Relaxed structures: PtSe2 on Bi2Se3

In the stack, the two sheets are strained by up to about 3% to share a cell.

The stack (Bi6Pt4Se17), relaxed in r2SCAN+rVV10:
27
Lattice="7.2675 0 0 -3.6338 6.2938 0 0 0 27.0268" pbc="T T F"
Se 0.001 0.001 7.041
Se 3.634 2.098 7.043
Se 0.001 4.196 7.044
Bi 2.423 0.002 8.573
Bi 6.057 2.095 8.573
Bi 2.423 4.197 8.573
Se 4.85 0.007 10.502
Se 1.215 2.092 10.503
Se 4.838 4.196 10.505
Bi 3.632 2.101 12.433
Bi 0.001 4.198 12.431
Bi -3.631 6.29 12.429
Se -1.204 2.119 13.955
Se 2.412 4.195 13.974
Se -1.206 6.277 13.97
Se 2.122 1.233 17.345
Se 0.306 4.365 17.334
Se 3.953 4.364 17.34
Se 5.755 1.205 17.352
Pt 0.312 0.169 18.701
Pt 3.938 0.168 18.701
Pt -1.505 3.312 18.698
Pt 2.127 3.323 18.698
Se 0.315 2.268 20.057
Se 3.942 2.268 20.056
Se -1.509 5.407 20.059
Se 2.125 5.42 20.059
